Relaxed structures from a DFT study of atomic O adsorbed on bare C54-TiSi2(001)

They can include metastable forms and reference structures, such as a clean host or a free molecule. Learned potentials proposed many of the starting structures, and made any amorphous part.

A slab (1 O, 64 Si and 32 Ti atoms), relaxed in r2SCAN+rVV10 with the first 48 atoms held:
97
Lattice="12.5473 0 0 -1.763 12.492 0 0 0 23" pbc="T T F"
Si 4.962 0.254 5
Ti 2.242 0.781 5
Si 12.07 1.307 5
Si 9.447 1.816 5
Ti 6.727 2.342 5
Si 4.008 2.869 5
Si 1.384 3.377 5
Ti 11.212 3.904 5
Si 8.493 4.43 5
Si 5.869 4.939 5
Ti 3.15 5.465 5
Si 0.43 5.992 5
Si 10.354 6.5 5
Ti 7.635 7.027 5
Si 4.915 7.553 5
Si 2.292 8.062 5
Ti -0.428 8.588 5
Si 9.4 9.115 5
Si 6.776 9.623 5
Ti 4.057 10.15 5
Si 1.337 10.676 5
Si -1.286 11.184 5
Ti 8.542 11.711 5
Si 5.822 12.238 5
Ti 0 0 7.127
Si 9.828 0.527 7.127
Si 7.204 1.035 7.127
Ti 4.485 1.562 7.127
Si 1.765 2.088 7.127
Si 11.689 2.596 7.127
Ti 8.97 3.123 7.127
Si 6.25 3.65 7.127
Si 3.627 4.158 7.127
Ti 0.907 4.684 7.127
Si 10.735 5.211 7.127
Si 8.112 5.719 7.127
Ti 5.392 6.246 7.127
Si 2.673 6.773 7.127
Si 0.049 7.281 7.127
Ti 9.877 7.808 7.127
Si 7.157 8.334 7.127
Si 4.534 8.842 7.127
Ti 1.815 9.369 7.127
Si -0.905 9.896 7.127
Si 9.019 10.404 7.127
Ti 6.299 10.931 7.127
Si 3.58 11.457 7.127
Si 0.956 11.965 7.127
Ti 2.68 3.119 9.231
Si 4.493 5.181 9.23
Ti -0.873 6.242 9.241
Ti 6.263 0.013 9.279
Si 3.539 0.58 9.286
Si 0.906 1.069 9.257
Ti 10.757 1.568 9.343
Si 8.056 2.066 9.268
Si 5.418 2.569 9.263
Si -0.047 3.693 9.286
Si 9.874 4.201 9.257
Ti 7.177 4.695 9.333
Si 1.844 5.672 9.283
Si 8.921 6.821 9.29
Si 6.309 7.313 9.26
Ti 3.588 7.799 9.335
Si 0.902 8.305 9.27
Si 10.822 8.786 9.286
Ti 8.101 9.372 9.254
Si 5.368 9.918 9.322
Si 2.762 10.403 9.304
Si 9.876 11.432 9.252
Si 7.241 11.922 9.304
Ti 0.037 10.92 9.366
Si 4.024 6.255 11.312
Si 11.275 0.032 11.377
Ti 8.564 0.749 11.401
Si 5.771 1.396 11.44
Ti 0.36 2.386 11.387
Si 10.229 3.096 11.388
Si 7.702 3.215 11.388
Ti 5.002 3.897 11.371
Ti 9.332 5.51 11.399
Si 6.579 6.155 11.389
Ti 1.381 6.941 11.381
Si 11.23 7.446 11.447
Si 8.63 8.137 11.422
Si 0.545 9.391 11.435
Ti 10.434 10.124 11.376
Si 7.579 10.616 11.434
Ti 2.211 11.758 11.378
Si -0.515 12.462 11.385
Si 3.126 1.943 11.451
Si 2.256 4.285 11.452
Si -0.517 5.053 11.462
Ti 5.774 8.598 11.459
Si 3.047 9.247 11.539
Si 4.753 11.674 11.709
O 4.312 8.944 12.592

A slab (1 O, 64 Si and 32 Ti atoms), relaxed in r2SCAN+rVV10 with the first 48 atoms held:
97
Lattice="12.5473 0 0 -1.763 12.492 0 0 0 23" pbc="T T F"
Si 4.962 0.254 5
Ti 2.242 0.781 5
Si 12.07 1.307 5
Si 9.447 1.816 5
Ti 6.727 2.342 5
Si 4.008 2.869 5
Si 1.384 3.377 5
Ti 11.212 3.904 5
Si 8.493 4.43 5
Si 5.869 4.939 5
Ti 3.15 5.465 5
Si 0.43 5.992 5
Si 10.354 6.5 5
Ti 7.635 7.027 5
Si 4.915 7.553 5
Si 2.292 8.062 5
Ti -0.428 8.588 5
Si 9.4 9.115 5
Si 6.776 9.623 5
Ti 4.057 10.15 5
Si 1.337 10.676 5
Si -1.286 11.184 5
Ti 8.542 11.711 5
Si 5.822 12.238 5
Ti 0 0 7.127
Si 9.828 0.527 7.127
Si 7.204 1.035 7.127
Ti 4.485 1.562 7.127
Si 1.765 2.088 7.127
Si 11.689 2.596 7.127
Ti 8.97 3.123 7.127
Si 6.25 3.65 7.127
Si 3.627 4.158 7.127
Ti 0.907 4.684 7.127
Si 10.735 5.211 7.127
Si 8.112 5.719 7.127
Ti 5.392 6.246 7.127
Si 2.673 6.773 7.127
Si 0.049 7.281 7.127
Ti 9.877 7.808 7.127
Si 7.157 8.334 7.127
Si 4.534 8.842 7.127
Ti 1.815 9.369 7.127
Si -0.905 9.896 7.127
Si 9.019 10.404 7.127
Ti 6.299 10.931 7.127
Si 3.58 11.457 7.127
Si 0.956 11.965 7.127
Si 1.853 5.709 9.246
Ti -0.883 6.255 9.25
Si 9.05 6.709 9.224
Si 6.184 7.354 9.219
Si 0.884 8.324 9.236
Si 7.229 11.945 9.249
Ti 4.504 12.486 9.228
Si 3.535 0.548 9.273
Si 0.898 1.084 9.258
Ti 10.755 1.563 9.329
Si 8.007 2.104 9.261
Si 5.416 2.574 9.349
Ti 2.694 3.126 9.301
Si -0.026 3.715 9.272
Si 9.904 4.141 9.257
Ti 7.189 4.691 9.323
Si 4.492 5.199 9.309
Ti 3.591 7.822 9.314
Si 10.807 8.795 9.343
Si 5.35 9.953 9.275
Si 2.729 10.423 9.251
Ti 0.008 10.952 9.341
Si 9.856 11.443 9.279
Ti 8.087 9.347 9.364
Si 7.476 6.766 11.1
Si 1.315 0.045 11.399
Si 11.291 0.117 11.403
Ti 8.485 0.792 11.351
Si 3.374 1.751 11.425
Ti 0.391 2.449 11.359
Si 10.181 2.957 11.396
Si 2.203 4.58 11.354
Si -0.277 5.104 11.44
Ti 9.583 5.447 11.384
Si 4.321 6.431 11.395
Ti 1.498 7.062 11.359
Ti 5.781 8.672 11.421
Si 3.063 9.271 11.359
Si 0.52 9.418 11.351
Ti 10.426 10.158 11.409
Si 7.469 10.829 11.42
Si 4.902 11.199 11.42
Ti 2.197 11.703 11.381
Si 5.909 0.994 11.537
Si 7.663 3.303 11.502
Ti 4.942 3.89 11.508
Si 11.359 7.443 11.531
Si 8.377 8.762 12.056
O 6.463 3.764 12.577

A slab (1 O, 64 Si and 32 Ti atoms), relaxed in rev-vdW-DF2 with the first 48 atoms held:
97
Lattice="12.6175 0 0 -1.7729 12.5619 0 0 0 23.1288" pbc="T T F"
Si 4.99 0.255 5.028
Ti 2.255 0.785 5.028
Si 12.138 1.314 5.028
Si 9.5 1.826 5.028
Ti 6.765 2.355 5.028
Si 4.03 2.885 5.028
Si 1.392 3.396 5.028
Ti 11.275 3.926 5.028
Si 8.541 4.455 5.028
Si 5.902 4.967 5.028
Ti 3.168 5.496 5.028
Si 0.432 6.026 5.028
Si 10.412 6.536 5.028
Ti 7.678 7.066 5.028
Si 4.942 7.595 5.028
Si 2.305 8.107 5.028
Ti -0.43 8.636 5.028
Si 9.453 9.166 5.028
Si 6.814 9.677 5.028
Ti 4.08 10.207 5.028
Si 1.344 10.736 5.028
Si -1.293 11.247 5.028
Ti 8.59 11.777 5.028
Si 5.855 12.306 5.028
Ti 0 0 7.167
Si 9.883 0.53 7.167
Si 7.244 1.041 7.167
Ti 4.51 1.571 7.167
Si 1.775 2.1 7.167
Si 11.755 2.611 7.167
Ti 9.02 3.141 7.167
Si 6.285 3.67 7.167
Si 3.647 4.181 7.167
Ti 0.912 4.71 7.167
Si 10.795 5.24 7.167
Si 8.157 5.751 7.167
Ti 5.422 6.281 7.167
Si 2.688 6.811 7.167
Si 0.049 7.322 7.167
Ti 9.932 7.852 7.167
Si 7.197 8.381 7.167
Si 4.559 8.892 7.167
Ti 1.825 9.421 7.167
Si -0.91 9.951 7.167
Si 9.069 10.462 7.167
Ti 6.334 10.992 7.167
Si 3.6 11.521 7.167
Si 0.961 12.032 7.167
Ti 6.293 0.019 9.328
Si 3.561 0.58 9.334
Si 0.909 1.066 9.311
Si 8.095 2.091 9.315
Si 5.441 2.587 9.312
Ti 2.698 3.137 9.287
Si -0.036 3.704 9.338
Si 9.937 4.204 9.308
Si 4.526 5.217 9.283
Si 1.849 5.706 9.333
Ti -0.871 6.27 9.294
Si 8.985 6.828 9.323
Si 6.347 7.343 9.318
Si 0.917 8.362 9.322
Si 10.88 8.831 9.328
Ti 8.152 9.423 9.344
Si 2.77 10.47 9.348
Si 9.932 11.5 9.308
Si 7.266 12.019 9.33
Ti 10.819 1.569 9.385
Ti 7.216 4.72 9.372
Ti 3.612 7.848 9.387
Si 5.398 9.985 9.377
Ti 0.032 10.98 9.411
Ti 8.596 0.786 11.45
Ti 0.377 2.384 11.445
Si 10.301 3.059 11.445
Si 7.741 3.274 11.445
Ti 5.022 3.927 11.423
Si 4.037 6.3 11.385
Ti 1.389 6.999 11.434
Ti 10.467 10.163 11.415
Ti 2.234 11.822 11.432
Si 11.295 0.023 11.454
Si 5.801 1.418 11.506
Si 3.152 1.938 11.514
Si 2.242 4.318 11.518
Si -0.487 5.068 11.524
Ti 9.42 5.505 11.452
Si 6.639 6.173 11.465
Si 11.31 7.494 11.511
Si 8.721 8.05 11.452
Ti 5.811 8.64 11.515
Si 0.532 9.477 11.499
Si 7.44 10.78 11.451
Si -0.528 12.501 11.454
Si 3.066 9.293 11.596
Si 4.778 11.752 11.78
O 4.357 8.989 12.653

A slab (1 O, 64 Si and 32 Ti atoms), relaxed in vdW-DF2 with the first 48 atoms held:
97
Lattice="12.8861 0 0 -1.8106 12.8293 0 0 0 23.621" pbc="T T F"
Si 5.096 0.261 5.135
Ti 2.303 0.802 5.135
Si 12.396 1.342 5.135
Si 9.702 1.865 5.135
Ti 6.909 2.405 5.135
Si 4.116 2.946 5.135
Si 1.421 3.468 5.135
Ti 11.515 4.009 5.135
Si 8.722 4.55 5.135
Si 6.028 5.072 5.135
Ti 3.235 5.613 5.135
Si 0.442 6.154 5.135
Si 10.634 6.676 5.135
Ti 7.841 7.217 5.135
Si 5.048 7.757 5.135
Si 2.354 8.28 5.135
Ti -0.44 8.82 5.135
Si 9.654 9.361 5.135
Si 6.959 9.883 5.135
Ti 4.166 10.424 5.135
Si 1.373 10.964 5.135
Si -1.321 11.486 5.135
Ti 8.773 12.027 5.135
Si 5.979 12.568 5.135
Ti 0 0 7.319
Si 10.093 0.541 7.319
Si 7.399 1.063 7.319
Ti 4.606 1.604 7.319
Si 1.813 2.144 7.319
Si 12.005 2.666 7.319
Ti 9.212 3.207 7.319
Si 6.419 3.749 7.319
Si 3.725 4.27 7.319
Ti 0.931 4.811 7.319
Si 11.025 5.352 7.319
Si 8.331 5.873 7.319
Ti 5.538 6.415 7.319
Si 2.745 6.956 7.319
Si 0.05 7.478 7.319
Ti 10.144 8.019 7.319
Si 7.35 8.559 7.319
Si 4.656 9.081 7.319
Ti 1.864 9.622 7.319
Si -0.929 10.163 7.319
Si 9.262 10.685 7.319
Ti 6.469 11.226 7.319
Si 3.677 11.766 7.319
Si 0.982 12.288 7.319
Si 3.634 0.6 9.51
Si 0.998 1.007 9.502
Ti 11.06 1.593 9.529
Si 5.578 2.611 9.478
Si 0.13 3.698 9.488
Si 10.055 4.294 9.477
Si 4.686 5.338 9.452
Si 1.728 5.926 9.48
Si 9.188 6.972 9.475
Ti 3.642 8.015 9.521
Si 0.861 8.63 9.497
Si 11.092 9.01 9.494
Ti 8.305 9.619 9.518
Si 5.509 10.161 9.493
Si 10.139 11.798 9.476
Si 7.367 12.262 9.53
Ti 6.446 0.006 9.558
Si 8.31 2.175 9.567
Ti 2.78 3.231 9.589
Ti 7.365 4.825 9.566
Ti 11.97 6.385 9.61
Si 6.406 7.479 9.553
Si 2.9 10.673 9.557
Ti 0.017 11.225 9.55
Si 11.521 3.9 11.369
Si 3.312 5.85 11.386
Ti 10.511 10.385 11.531
Ti 0.613 2.318 11.637
Ti 5.164 4.019 11.585
Ti 9.561 5.611 11.641
Ti 1.246 7.289 11.596
Si 8.648 8.023 11.631
Ti 2.272 12.066 11.606
Si 11.373 0.062 11.653
Ti 8.66 0.743 11.675
Si 6.067 1.632 11.737
Si 8.086 3.352 11.732
Si 6.554 6.324 11.726
Ti 6.051 8.93 11.69
Si 0.525 9.833 11.729
Si 7.703 11.063 11.661
Si -0.809 12.577 11.72
Si 3.564 1.802 11.774
Si 11.129 7.882 11.764
Si 3.015 9.415 11.79
Si 4.746 12.233 12.26
Si 2.593 3.798 12.508
Si -0.793 5.917 12.606
O 4.443 9.173 12.66

A slab (1 O, 64 Si and 32 Ti atoms), relaxed in optB88-vdW with the first 48 atoms held:
97
Lattice="12.6778 0 0 -1.7814 12.6219 0 0 0 23.2392" pbc="T T F"
Si 5.014 0.257 5.052
Ti 2.265 0.789 5.052
Si 12.195 1.321 5.052
Si 9.545 1.835 5.052
Ti 6.797 2.366 5.052
Si 4.05 2.899 5.052
Si 1.398 3.412 5.052
Ti 11.329 3.945 5.052
Si 8.581 4.476 5.052
Si 5.93 4.99 5.052
Ti 3.183 5.522 5.052
Si 0.434 6.054 5.052
Si 10.462 6.568 5.052
Ti 7.714 7.1 5.052
Si 4.966 7.632 5.052
Si 2.316 8.146 5.052
Ti -0.433 8.677 5.052
Si 9.498 9.21 5.052
Si 6.847 9.723 5.052
Ti 4.099 10.256 5.052
Si 1.351 10.787 5.052
Si -1.299 11.3 5.052
Ti 8.631 11.833 5.052
Si 5.883 12.365 5.052
Ti 0 0 7.201
Si 9.93 0.532 7.201
Si 7.279 1.046 7.201
Ti 4.532 1.578 7.201
Si 1.783 2.11 7.201
Si 11.811 2.623 7.201
Ti 9.063 3.156 7.201
Si 6.315 3.688 7.201
Si 3.665 4.201 7.201
Ti 0.916 4.733 7.201
Si 10.847 5.265 7.201
Si 8.196 5.779 7.201
Ti 5.448 6.311 7.201
Si 2.701 6.843 7.201
Si 0.049 7.357 7.201
Ti 9.98 7.889 7.201
Si 7.231 8.421 7.201
Si 4.581 8.934 7.201
Ti 1.834 9.466 7.201
Si -0.914 9.999 7.201
Si 9.113 10.512 7.201
Ti 6.364 11.045 7.201
Si 3.617 11.576 7.201
Si 0.966 12.089 7.201
Si 5.468 2.59 9.347
Ti 2.707 3.151 9.321
Si 9.975 4.227 9.344
Si 4.55 5.249 9.314
Ti -0.878 6.302 9.329
Si 9.985 11.558 9.349
Ti 6.321 0.013 9.401
Si 3.577 0.589 9.372
Si 0.907 1.079 9.356
Ti 10.867 1.576 9.435
Si 8.132 2.105 9.355
Si -0.037 3.728 9.378
Ti 7.247 4.75 9.428
Si 1.844 5.729 9.375
Si 9.015 6.877 9.358
Si 6.375 7.387 9.359
Ti 3.617 7.882 9.416
Si 0.921 8.402 9.363
Si 10.93 8.864 9.361
Ti 8.193 9.471 9.378
Si 5.426 10.011 9.385
Si 2.79 10.517 9.406
Si 7.297 12.073 9.368
Ti 0.028 11.04 9.465
Ti 5.058 3.962 11.437
Si 3.997 6.3 11.422
Ti 10.543 10.209 11.441
Ti 8.632 0.79 11.484
Ti 0.385 2.428 11.477
Si 10.378 3.118 11.492
Si 7.814 3.274 11.494
Ti 9.42 5.535 11.469
Si 6.606 6.239 11.517
Ti 1.372 7.014 11.464
Si 8.798 8.101 11.495
Ti 5.816 8.698 11.546
Si 7.37 10.838 11.489
Ti 2.235 11.891 11.47
Si -0.579 12.598 11.514
Si 9.53 12.597 11.508
Si 5.825 1.498 11.583
Si 3.183 1.939 11.568
Si 2.326 4.269 11.615
Si -0.574 5.17 11.629
Si 11.337 7.516 11.575
Si 3.008 9.325 11.633
Si 0.509 9.492 11.557
Si 4.749 11.931 11.953
O 4.338 9.077 12.642

A slab (1 O, 64 Si and 32 Ti atoms), relaxed in RPBE with the first 48 atoms held:
97
Lattice="12.7079 0 0 -1.7856 12.6519 0 0 0 23.2944" pbc="T T F"
Si 5.026 0.257 5.064
Ti 2.271 0.791 5.064
Si 12.225 1.324 5.064
Si 9.568 1.839 5.064
Ti 6.813 2.372 5.064
Si 4.059 2.906 5.064
Si 1.402 3.42 5.064
Ti 11.355 3.954 5.064
Si 8.602 4.487 5.064
Si 5.944 5.002 5.064
Ti 3.19 5.535 5.064
Si 0.435 6.069 5.064
Si 10.486 6.583 5.064
Ti 7.733 7.117 5.064
Si 4.978 7.65 5.064
Si 2.321 8.165 5.064
Ti -0.433 8.698 5.064
Si 9.52 9.232 5.064
Si 6.863 9.746 5.064
Ti 4.109 10.28 5.064
Si 1.354 10.813 5.064
Si -1.302 11.327 5.064
Ti 8.651 11.861 5.064
Si 5.896 12.395 5.064
Ti 0 0 7.218
Si 9.954 0.534 7.218
Si 7.296 1.048 7.218
Ti 4.542 1.582 7.218
Si 1.788 2.115 7.218
Si 11.839 2.629 7.218
Ti 9.085 3.163 7.218
Si 6.33 3.697 7.218
Si 3.673 4.211 7.218
Ti 0.919 4.744 7.218
Si 10.872 5.278 7.218
Si 8.216 5.792 7.218
Ti 5.461 6.326 7.218
Si 2.707 6.86 7.218
Si 0.05 7.374 7.218
Ti 10.003 7.908 7.218
Si 7.249 8.441 7.218
Si 4.592 8.955 7.218
Ti 1.838 9.489 7.218
Si -0.917 10.023 7.218
Si 9.134 10.537 7.218
Ti 6.38 11.071 7.218
Si 3.626 11.604 7.218
Si 0.968 12.118 7.218
Si 4.559 5.245 9.347
Ti 6.338 0.023 9.371
Si 3.584 0.581 9.404
Si 0.923 1.075 9.378
Si 8.151 2.106 9.378
Si 5.488 2.603 9.385
Ti 2.722 3.156 9.352
Si -0.039 3.728 9.409
Si 10.013 4.234 9.374
Ti 7.268 4.753 9.439
Si 1.871 5.743 9.405
Ti -0.876 6.314 9.358
Si 9.046 6.876 9.389
Si 6.392 7.4 9.392
Si 0.921 8.418 9.39
Si 10.964 8.893 9.397
Ti 8.208 9.49 9.413
Si 2.787 10.547 9.406
Si 10.003 11.579 9.375
Si 7.325 12.104 9.396
Ti 10.898 1.578 9.452
Ti 3.641 7.905 9.462
Si 5.426 10.066 9.462
Ti 0.033 11.058 9.481
Si 11.369 0.012 11.53
Ti 8.657 0.795 11.529
Ti 0.386 2.4 11.533
Si 10.376 3.087 11.517
Si 7.799 3.287 11.516
Ti 5.06 3.942 11.514
Ti 9.493 5.542 11.535
Si 6.686 6.222 11.539
Si 4.059 6.32 11.455
Ti 1.398 7.047 11.523
Si 8.782 8.09 11.528
Ti 10.538 10.229 11.499
Si 7.484 10.861 11.534
Ti 2.26 11.898 11.518
Si -0.538 12.596 11.529
Si 5.853 1.386 11.577
Si 3.189 1.936 11.588
Si 2.248 4.35 11.593
Si -0.479 5.099 11.597
Si 11.389 7.559 11.582
Ti 5.836 8.699 11.626
Si 0.567 9.54 11.57
Si 3.128 9.37 11.681
Si 4.844 11.767 11.779
O 4.374 9.012 12.795

The free adsorbate (2 O atoms, net moment 2 μB), relaxed in optB88-vdW:
2
pbc="F F F"
O 0.598 0.118 -0.029
O -0.598 -0.118 0.029

A slab (64 Si and 32 Ti atoms), relaxed in vdW-DF2 with the first 48 atoms held:
96
Lattice="12.8861 0 0 -1.8106 12.8293 0 0 0 23.621" pbc="T T F"
Si 5.096 0.261 5.135
Ti 2.303 0.802 5.135
Si 12.396 1.342 5.135
Si 9.702 1.865 5.135
Ti 6.909 2.405 5.135
Si 4.116 2.946 5.135
Si 1.421 3.468 5.135
Ti 11.515 4.009 5.135
Si 8.722 4.55 5.135
Si 6.028 5.072 5.135
Ti 3.235 5.613 5.135
Si 0.442 6.154 5.135
Si 10.634 6.676 5.135
Ti 7.841 7.217 5.135
Si 5.048 7.757 5.135
Si 2.354 8.28 5.135
Ti -0.44 8.82 5.135
Si 9.654 9.361 5.135
Si 6.959 9.883 5.135
Ti 4.166 10.424 5.135
Si 1.373 10.964 5.135
Si -1.321 11.486 5.135
Ti 8.773 12.027 5.135
Si 5.979 12.568 5.135
Ti 0 0 7.319
Si 10.093 0.541 7.319
Si 7.399 1.063 7.319
Ti 4.606 1.604 7.319
Si 1.813 2.144 7.319
Si 12.005 2.666 7.319
Ti 9.212 3.207 7.319
Si 6.419 3.749 7.319
Si 3.725 4.27 7.319
Ti 0.931 4.811 7.319
Si 11.025 5.352 7.319
Si 8.331 5.873 7.319
Ti 5.538 6.415 7.319
Si 2.745 6.956 7.319
Si 0.05 7.478 7.319
Ti 10.144 8.019 7.319
Si 7.35 8.559 7.319
Si 4.656 9.081 7.319
Ti 1.864 9.622 7.319
Si -0.929 10.163 7.319
Si 9.262 10.685 7.319
Ti 6.469 11.226 7.319
Si 3.677 11.766 7.319
Si 0.982 12.288 7.319
Si 5.537 10.173 9.45
Ti 6.454 0.004 9.545
Si 3.637 0.586 9.526
Si 1.016 1.004 9.507
Ti 11.055 1.605 9.516
Si 5.573 2.607 9.479
Si 0.12 3.708 9.492
Si 10.041 4.299 9.478
Si 4.674 5.325 9.465
Si 1.735 5.914 9.492
Si 9.191 6.977 9.47
Ti 3.678 8.011 9.519
Si 0.838 8.615 9.489
Si 11.109 9.017 9.509
Ti 8.303 9.62 9.508
Si 2.819 10.652 9.527
Si 10.139 11.804 9.472
Si 7.372 12.253 9.537
Si 8.316 2.18 9.564
Ti 2.782 3.219 9.608
Ti 7.35 4.834 9.586
Ti 11.958 6.397 9.616
Si 6.395 7.48 9.559
Ti 0.011 11.228 9.571
Si 11.489 3.894 11.378
Si 3.28 5.791 11.403
Ti 10.519 10.412 11.532
Si 11.374 0.096 11.647
Ti 0.594 2.334 11.633
Ti 5.174 4 11.598
Ti 9.556 5.631 11.636
Ti 1.25 7.292 11.607
Si 8.588 8.024 11.607
Ti 6.011 8.999 11.617
Ti 2.38 12.032 11.613
Ti 8.712 0.762 11.659
Si 6.093 1.596 11.717
Si 8.107 3.35 11.739
Si 3.289 9.425 11.684
Si 0.838 9.832 11.729
Si 7.797 11.02 11.67
Si -0.847 12.604 11.741
Si 3.572 1.74 11.798
Si 6.474 6.402 11.775
Si 11.088 7.909 11.819
Si 4.863 12.178 12.2
Si 2.611 3.735 12.539
Si -0.791 5.934 12.573
